Relaxed surfaces of In3AlO6 (R3)

Miller indices refer to the conventional cell with roughly a = 5.3 Å, c = 14.1 Å. A slab's termination, or an adsorbate's site, needn't be the most stable one. Unless it was free, the lattice is the bulk crystal's, which may come from another functional.

A (0001) slab (3 Al, 9 In and 18 O atoms), relaxed in r2SCAN with the first 10 atoms held:
30
Lattice="5.3265 0 0 -2.6632 4.6128 0 0 0 27.6431" pbc="T T F"
In 0 3.075 11.861
O 0.698 1.325 12.796
O -1.865 3.345 12.796
O 1.166 4.555 12.796
In 2.663 1.538 13.52
Al 0 0 14.094
O 1.661 0.182 15.028
O 4.338 1.347 15.028
O 1.991 3.083 15.028
In 0 3.075 15.782
In 0 0 7.809
O 3.368 0.21 8.005
O 1.161 1.591 8.005
O 3.461 2.812 8.005
In 0 3.075 8.88
Al 2.663 1.538 9.212
O 1.941 0.032 10.264
O 4.328 1.665 10.264
O 1.721 2.915 10.264
In 0 0 11.161
In 2.663 1.538 16.574
O 0.783 1.767 17.476
O -1.525 3.051 17.476
O 0.741 4.408 17.476
In 0 0 18.482
Al 0 3.075 18.757
O -0.681 1.634 19.71
O 1.589 3.206 19.71
O -0.908 4.386 19.71
In 2.663 1.538 19.924

A (01-12) slab (3 Al, 9 In and 18 O atoms), relaxed in r2SCAN with the first 10 atoms held:
30
Lattice="5.3265 0 0 0 5.6089 0 0 0 24.4816" pbc="T T F"
O 4.654 4.054 11.028
O 3.362 1.223 11.274
In 2.663 4.68 11.448
In 0 1.945 11.494
O 1.166 0.465 12.431
O 1.675 3.102 12.48
Al 2.663 1.582 13.095
In 0 4.48 13.156
O 3.462 5.411 13.443
O 4.324 2.463 13.454
O 2.022 0.884 7.246
O 0.705 3.684 7.376
In 0.142 1.661 7.663
In 2.567 4.507 7.684
O 4.367 0.033 8.522
O 3.831 3.005 8.469
Al 0.012 4.117 9.212
In 2.704 1.411 9.301
O 0.814 2.343 9.61
O 1.652 4.989 9.613
O 1.995 1.564 14.856
O 0.73 4.328 15.056
In 5.322 2.156 15.385
In 2.71 5.051 15.411
O 4.343 0.562 16.424
O 3.847 3.541 16.389
Al 0.18 4.681 16.776
In 2.555 1.957 17.022
O 1.632 0.074 17.212
O 0.832 3.037 17.296

A (11-26) slab (6 Al, 18 In and 36 O atoms), relaxed in r2SCAN with the first 24 atoms held:
60
Lattice="7.735 0 0 -3.6679 8.4652 0 0 0 24.8539" pbc="T T F"
In 1.56 2.352 10.643
O 2.639 6.402 10.624
O 5.207 0.286 10.69
In 5.478 2.373 10.706
O 3.601 3.299 10.933
Al 3.381 8.168 11.137
O -1.192 4.312 11.175
O -2.572 7.472 11.184
In -0.419 8.197 11.22
O -0.265 1.552 11.393
O 2.639 1.375 12.384
In -2.108 5.79 12.404
O 1.54 3.724 12.45
In 1.81 5.811 12.466
O -0.067 6.737 12.693
O 5.163 2.444 12.944
Al 3.381 3.141 12.897
O 2.875 7.75 12.935
In -0.419 3.17 12.981
O 3.802 4.99 13.153
O -1.029 4.813 14.144
In 1.81 0.784 14.226
In 5.627 0.762 14.164
O -2.128 7.162 14.21
O 0.003 2.716 6.378
O 2.022 0.178 7.124
In 1.361 3.862 7.246
O 4.872 0.579 7.692
In 6.755 1.529 7.676
O 2.298 5.67 7.687
O 3.145 2.965 7.836
Al 3.211 1.205 7.866
In -2.222 7.492 8.695
In 1.63 7.297 8.832
O 6.209 3.071 8.932
O 5.305 5.456 8.89
O 3.602 8.388 9.06
In 3.434 4.672 9.229
O 0.919 3.968 9.395
Al -0.814 4.727 9.472
O -0.242 6.562 9.542
O 2.568 0.879 9.575
O -0.089 1.638 14.398
O 2.852 2.726 14.708
Al -0.245 6.534 14.661
In 3.532 6.544 14.652
O 1.514 5.791 14.858
O 0.188 8.42 15.001
O 5.677 2.04 16.089
In -1.689 4.228 16.091
O 3.392 8.186 16.14
Al -0.218 1.545 16.218
In 1.993 4.145 16.177
O 4.276 5.419 16.307
O 1.566 0.854 16.547
In 3.638 1.638 16.481
O -0.747 6.187 16.453
O 0.12 3.266 16.667
In -2.451 7.273 16.732
O 3.138 3.222 17.601

A (01-15) slab (5 Al, 15 In and 30 O atoms), relaxed in r2SCAN with the first 19 atoms held:
50
Lattice="5.3265 0 0 2.6632 9.0061 0 0 0 26.2549" pbc="T T F"
In 2.663 7.195 11.112
Al 2.663 3.691 11.273
O 1.675 5.327 11.368
O 0.698 0.209 11.877
O 4.324 4.333 11.975
In 2.663 0.767 12.385
In 5.326 6.283 12.57
O 6.493 8.034 12.598
O 1.991 2.872 12.867
O 3.462 7.001 13.228
In 5.326 3.258 13.515
Al 2.663 8.759 13.676
O 4.338 1.39 13.771
O 6.025 5.277 14.28
O 1.661 0.395 14.378
In 2.663 5.835 14.787
In 2.663 2.346 14.972
O 3.829 4.096 15
O 7.317 7.94 15.269
O 3.152 6.939 6.831
O 2.118 3.336 6.99
In 2.416 5.215 7.587
In 2.798 8.706 7.601
O 4.758 1.516 8.15
O 5.948 6.039 8.392
In 2.756 2.217 8.544
O 1.993 0.07 8.577
Al 5.51 7.606 9.126
O 3.357 4.271 9.41
O 7.133 8.234 9.545
In 5.315 4.719 9.944
O 1.182 2.985 10.111
In 5.303 1.296 10.232
O 4.653 6.881 10.506
O 3.4 1.935 10.754
O 6.13 3.031 15.594
In 5.348 8.193 15.895
Al 5.304 4.828 16.123
O 4.3 6.433 16.196
O 3.423 1.361 16.62
O 1.632 5.413 16.75
In 5.362 2.04 17.271
O 0.97 0.172 17.456
O 4.64 3.934 17.625
In 2.54 7.31 17.722
Al 2.517 0.815 18.083
O 6.066 8.32 18.107
In 2.681 4.303 18.338
O 1.911 2.38 18.639
O 2.933 6.056 19.244
